Relaxed structures from a DFT study of RuH adsorbed on Al-terminated RuAl(100)

They can include metastable forms and reference structures, such as a clean host or a free molecule. Learned potentials proposed many of the starting structures, and made any amorphous part.

A slab (Al48HRu37), relaxed in rev-vdW-DF2 with the first 48 atoms held:
86
Lattice="10.7907 0 0 -4.1503 9.9606 0 0 0 25" pbc="T T F"
Al 0 0 6
Al 4.15 0.83 6
Al 8.3 1.66 6
Al 1.66 2.49 6
Al 5.81 3.32 6
Al -0.83 4.15 6
Al 3.32 4.98 6
Al 7.471 5.81 6
Al 0.83 6.64 6
Al 4.98 7.471 6
Al -1.66 8.3 6
Al 2.49 9.131 6
Ru 2.075 0.415 7.496
Ru 6.225 1.245 7.496
Ru -0.415 2.075 7.496
Ru 3.735 2.905 7.496
Ru 7.886 3.735 7.496
Ru 1.245 4.565 7.496
Ru 5.395 5.395 7.496
Ru -1.245 6.225 7.496
Ru 2.905 7.056 7.496
Ru 7.055 7.886 7.496
Ru 0.415 8.716 7.496
Ru 4.565 9.546 7.496
Al 0 0 8.993
Al 4.15 0.83 8.993
Al 8.3 1.66 8.993
Al 1.66 2.49 8.993
Al 5.81 3.32 8.993
Al -0.83 4.15 8.993
Al 3.32 4.98 8.993
Al 7.471 5.81 8.993
Al 0.83 6.64 8.993
Al 4.98 7.471 8.993
Al -1.66 8.3 8.993
Al 2.49 9.131 8.993
Ru 2.075 0.415 10.489
Ru 6.225 1.245 10.489
Ru -0.415 2.075 10.489
Ru 3.735 2.905 10.489
Ru 7.886 3.735 10.489
Ru 1.245 4.565 10.489
Ru 5.395 5.395 10.489
Ru -1.245 6.225 10.489
Ru 2.905 7.056 10.489
Ru 7.055 7.886 10.489
Ru 0.415 8.716 10.489
Ru 4.565 9.546 10.489
Al 4.147 0.846 11.969
Al 8.305 1.657 11.973
Al 1.661 2.506 11.971
Al 5.805 3.323 11.973
Al -0.832 4.166 11.979
Al 3.327 4.958 11.977
Al 7.485 5.814 11.98
Al 0.834 6.616 11.967
Al 4.995 7.477 11.971
Al -1.684 8.295 11.968
Al 2.506 9.134 11.968
Al 6.618 9.958 11.977
Ru 0.408 8.705 13.368
Ru 2.073 0.43 13.493
Ru 6.215 1.23 13.496
Ru -0.423 2.078 13.536
Ru 7.89 3.742 13.537
Ru 1.249 4.575 13.542
Ru 5.401 5.389 13.536
Ru 2.92 7.059 13.492
Ru 7.063 7.892 13.542
Ru 3.742 2.862 13.579
Ru -1.209 6.279 13.596
Ru 4.524 9.535 13.578
Al 10.781 0.001 14.785
Al 8.268 1.655 14.795
Al 1.655 2.491 14.801
Al 5.818 3.288 14.796
Al -0.821 4.157 14.792
Al 3.325 4.972 14.785
Al 7.474 5.821 14.793
Al 4.983 7.467 14.801
Al 4.168 0.703 14.917
Al 0.911 6.68 14.882
Al -1.655 8.39 14.883
Al 2.367 9.097 14.915
Ru 0.331 8.589 16.326
H 1.218 9.926 16.666

A slab (Al48HRu37), relaxed in rev-vdW-DF2 with the first 48 atoms held:
86
Lattice="10.7907 0 0 -4.1503 9.9606 0 0 0 25" pbc="T T F"
Al 0 0 6
Al 4.15 0.83 6
Al 8.3 1.66 6
Al 1.66 2.49 6
Al 5.81 3.32 6
Al -0.83 4.15 6
Al 3.32 4.98 6
Al 7.471 5.81 6
Al 0.83 6.64 6
Al 4.98 7.471 6
Al -1.66 8.3 6
Al 2.49 9.131 6
Ru 2.075 0.415 7.496
Ru 6.225 1.245 7.496
Ru -0.415 2.075 7.496
Ru 3.735 2.905 7.496
Ru 7.886 3.735 7.496
Ru 1.245 4.565 7.496
Ru 5.395 5.395 7.496
Ru -1.245 6.225 7.496
Ru 2.905 7.056 7.496
Ru 7.055 7.886 7.496
Ru 0.415 8.716 7.496
Ru 4.565 9.546 7.496
Al 0 0 8.993
Al 4.15 0.83 8.993
Al 8.3 1.66 8.993
Al 1.66 2.49 8.993
Al 5.81 3.32 8.993
Al -0.83 4.15 8.993
Al 3.32 4.98 8.993
Al 7.471 5.81 8.993
Al 0.83 6.64 8.993
Al 4.98 7.471 8.993
Al -1.66 8.3 8.993
Al 2.49 9.131 8.993
Ru 2.075 0.415 10.489
Ru 6.225 1.245 10.489
Ru -0.415 2.075 10.489
Ru 3.735 2.905 10.489
Ru 7.886 3.735 10.489
Ru 1.245 4.565 10.489
Ru 5.395 5.395 10.489
Ru -1.245 6.225 10.489
Ru 2.905 7.056 10.489
Ru 7.055 7.886 10.489
Ru 0.415 8.716 10.489
Ru 4.565 9.546 10.489
Al 4.151 0.846 11.971
Al 8.295 1.663 11.973
Al 1.658 2.506 11.98
Al 5.817 3.298 11.977
Al -0.815 4.154 11.98
Al 3.325 4.955 11.967
Al 7.485 5.817 11.971
Al 0.805 6.635 11.967
Al 4.996 7.474 11.968
Al -1.683 8.298 11.977
Al 2.487 9.147 11.968
Al -4.145 9.957 11.973
Ru 2.897 7.044 13.367
Ru 2.068 0.418 13.536
Ru -0.411 2.082 13.536
Ru 3.739 2.915 13.541
Ru 7.891 3.729 13.536
Ru 5.41 5.399 13.493
Ru -1.238 6.233 13.541
Ru 0.413 8.731 13.493
Ru 4.555 9.53 13.496
Ru 6.232 1.202 13.579
Ru 1.281 4.62 13.597
Ru 7.013 7.875 13.579
Al 4.146 0.831 14.801
Al 8.309 1.628 14.795
Al 1.669 2.497 14.792
Al 5.815 3.312 14.786
Al -0.827 4.162 14.792
Al 7.473 5.807 14.801
Al -1.67 8.301 14.785
Al 6.608 9.956 14.795
Al 3.402 5.018 14.882
Al 0.834 6.731 14.883
Al 4.854 7.438 14.915
Al 2.509 9.001 14.915
Ru 2.821 6.927 16.325
H 3.713 8.259 16.673

A slab (Al48HRu37), relaxed in rev-vdW-DF2 with the first 48 atoms held:
86
Lattice="10.7907 0 0 -4.1503 9.9606 0 0 0 25" pbc="T T F"
Al 0 0 6
Al 4.15 0.83 6
Al 8.3 1.66 6
Al 1.66 2.49 6
Al 5.81 3.32 6
Al -0.83 4.15 6
Al 3.32 4.98 6
Al 7.471 5.81 6
Al 0.83 6.64 6
Al 4.98 7.471 6
Al -1.66 8.3 6
Al 2.49 9.131 6
Ru 2.075 0.415 7.496
Ru 6.225 1.245 7.496
Ru -0.415 2.075 7.496
Ru 3.735 2.905 7.496
Ru 7.886 3.735 7.496
Ru 1.245 4.565 7.496
Ru 5.395 5.395 7.496
Ru -1.245 6.225 7.496
Ru 2.905 7.056 7.496
Ru 7.055 7.886 7.496
Ru 0.415 8.716 7.496
Ru 4.565 9.546 7.496
Al 0 0 8.993
Al 4.15 0.83 8.993
Al 8.3 1.66 8.993
Al 1.66 2.49 8.993
Al 5.81 3.32 8.993
Al -0.83 4.15 8.993
Al 3.32 4.98 8.993
Al 7.471 5.81 8.993
Al 0.83 6.64 8.993
Al 4.98 7.471 8.993
Al -1.66 8.3 8.993
Al 2.49 9.131 8.993
Ru 2.075 0.415 10.489
Ru 6.225 1.245 10.489
Ru -0.415 2.075 10.489
Ru 3.735 2.905 10.489
Ru 7.886 3.735 10.489
Ru 1.245 4.565 10.489
Ru 5.395 5.395 10.489
Ru -1.245 6.225 10.489
Ru 2.905 7.056 10.489
Ru 7.055 7.886 10.489
Ru 0.415 8.716 10.489
Ru 4.565 9.546 10.489
Al 10.786 0.004 11.973
Al 4.153 0.814 11.968
Al 8.324 1.663 11.977
Al 1.644 2.486 11.968
Al 5.835 3.326 11.967
Al -0.845 4.144 11.971
Al 3.316 5.006 11.967
Al 7.455 5.806 11.98
Al 0.824 6.663 11.977
Al 4.982 7.455 11.979
Al -1.655 8.297 11.973
Al 2.489 9.115 11.971
Ru 3.743 2.917 13.366
Ru 2.085 0.43 13.497
Ru 6.228 1.229 13.492
Ru 7.878 3.728 13.542
Ru 1.23 4.561 13.493
Ru -1.25 6.231 13.536
Ru 2.901 7.046 13.541
Ru 7.051 7.879 13.536
Ru 4.572 9.543 13.535
Ru -0.373 2.086 13.579
Ru 5.359 5.341 13.598
Ru 0.409 8.758 13.579
Al 0.032 0.004 14.795
Al 8.31 1.659 14.785
Al -0.832 4.154 14.802
Al 7.468 5.8 14.792
Al 0.826 6.648 14.785
Al 4.971 7.464 14.792
Al -1.669 8.332 14.795
Al 2.495 9.13 14.801
Al 4.131 0.958 14.914
Al 1.787 2.522 14.915
Al 5.807 3.229 14.882
Al 3.238 4.942 14.883
Ru 3.821 3.031 16.323
H 2.934 1.696 16.677

A slab (Al48HRu37), relaxed in rev-vdW-DF2 with the first 48 atoms held:
86
Lattice="10.7907 0 0 -4.1503 9.9606 0 0 0 25" pbc="T T F"
Al 0 0 6
Al 4.15 0.83 6
Al 8.3 1.66 6
Al 1.66 2.49 6
Al 5.81 3.32 6
Al -0.83 4.15 6
Al 3.32 4.98 6
Al 7.471 5.81 6
Al 0.83 6.64 6
Al 4.98 7.471 6
Al -1.66 8.3 6
Al 2.49 9.131 6
Ru 2.075 0.415 7.496
Ru 6.225 1.245 7.496
Ru -0.415 2.075 7.496
Ru 3.735 2.905 7.496
Ru 7.886 3.735 7.496
Ru 1.245 4.565 7.496
Ru 5.395 5.395 7.496
Ru -1.245 6.225 7.496
Ru 2.905 7.056 7.496
Ru 7.055 7.886 7.496
Ru 0.415 8.716 7.496
Ru 4.565 9.546 7.496
Al 0 0 8.993
Al 4.15 0.83 8.993
Al 8.3 1.66 8.993
Al 1.66 2.49 8.993
Al 5.81 3.32 8.993
Al -0.83 4.15 8.993
Al 3.32 4.98 8.993
Al 7.471 5.81 8.993
Al 0.83 6.64 8.993
Al 4.98 7.471 8.993
Al -1.66 8.3 8.993
Al 2.49 9.131 8.993
Ru 2.075 0.415 10.489
Ru 6.225 1.245 10.489
Ru -0.415 2.075 10.489
Ru 3.735 2.905 10.489
Ru 7.886 3.735 10.489
Ru 1.245 4.565 10.489
Ru 5.395 5.395 10.489
Ru -1.245 6.225 10.489
Ru 2.905 7.056 10.489
Ru 7.055 7.886 10.489
Ru 0.415 8.716 10.489
Ru 4.565 9.546 10.489
Al 0.018 -0.001 11.968
Al 4.151 0.826 11.991
Al 8.287 1.687 11.971
Al 1.677 2.484 11.968
Al 5.814 3.321 11.991
Al -0.832 4.156 11.965
Al 3.332 4.968 11.968
Al 7.465 5.801 11.976
Al 0.824 6.64 11.965
Al 4.988 7.454 11.968
Al -1.654 8.309 11.976
Al 2.46 9.133 11.971
Ru 4.554 9.553 13.363
Ru -0.402 2.07 13.484
Ru 3.744 2.899 13.539
Ru 7.891 3.732 13.547
Ru 1.251 4.561 13.533
Ru -1.245 6.225 13.522
Ru 2.915 7.046 13.484
Ru 7.043 7.894 13.508
Ru 0.42 8.712 13.547
Ru 2.037 0.405 13.577
Ru 6.267 1.217 13.607
Ru 5.39 5.435 13.577
Al 4.135 0.815 14.797
Al 1.654 2.486 14.797
Al 5.818 3.34 14.797
Al -0.826 4.141 14.783
Al 3.321 4.987 14.797
Al 7.474 5.83 14.8
Al 0.84 6.641 14.783
Al -1.677 8.29 14.8
Al 8.388 1.653 14.881
Al 4.943 7.597 14.913
Al 2.53 9.052 14.881
Al 6.509 9.946 14.913
Ru 4.439 9.629 16.324
H 5.773 8.736 16.658
